Relaxed point defects in Sc2C (Fd-3m)

Each is one defect in a periodic cell, named by the atoms that it adds and removes. Nearby atoms may have rearranged, and its site needn't be the most stable one. Unless it was free, the lattice is the bulk crystal's, which may come from another functional.

O in place of one C atom (C15OSc32), relaxed in r2SCAN:
48
Lattice="0 9.4659 0 -9.4659 0 0 0 0 9.4659" pbc="T T T"
O -9.459 0.003 0.002
C -4.728 4.736 0.002
C -2.323 7.14 0.013
Sc -7.156 0.083 0.082
Sc -9.381 2.306 0.082
Sc -2.435 4.82 0.084
Sc -4.644 7.029 0.084
Sc -9.381 0.083 2.306
Sc -7.178 2.286 2.285
C -0.005 2.332 2.331
Sc -4.645 4.819 2.284
Sc -2.437 7.026 2.297
C -7.131 9.458 2.331
Sc -2.29 2.445 2.444
C -2.354 4.736 2.361
Sc -0.077 4.652 2.443
C -4.728 7.109 2.361
Sc -7.018 7.173 2.444
Sc -4.812 9.387 2.443
C -4.728 0.003 4.735
C -2.354 2.362 4.734
Sc -0.077 2.443 4.651
C -9.461 4.736 4.735
Sc -2.278 4.652 4.651
C -7.102 7.109 4.735
Sc -4.811 7.186 4.651
Sc -7.02 9.386 4.651
Sc -2.436 0.085 4.819
Sc -4.645 2.285 4.818
Sc -7.179 4.819 4.818
Sc -9.379 7.028 4.819
Sc -4.644 0.085 7.028
Sc -2.437 2.298 7.025
Sc -9.379 4.82 7.027
Sc -7.166 7.026 7.025
C -2.324 0.014 7.139
C -4.728 2.362 7.108
C -7.102 4.736 7.108
C -9.45 7.14 7.139
Sc -7.018 2.445 7.172
Sc -4.811 4.653 7.185
Sc -2.277 7.187 7.186
Sc -0.074 9.389 7.164
Sc -4.812 2.444 9.386
Sc -7.02 4.652 9.386
Sc -0.074 7.165 9.388
Sc -2.299 9.389 9.388
C -7.131 2.332 9.457
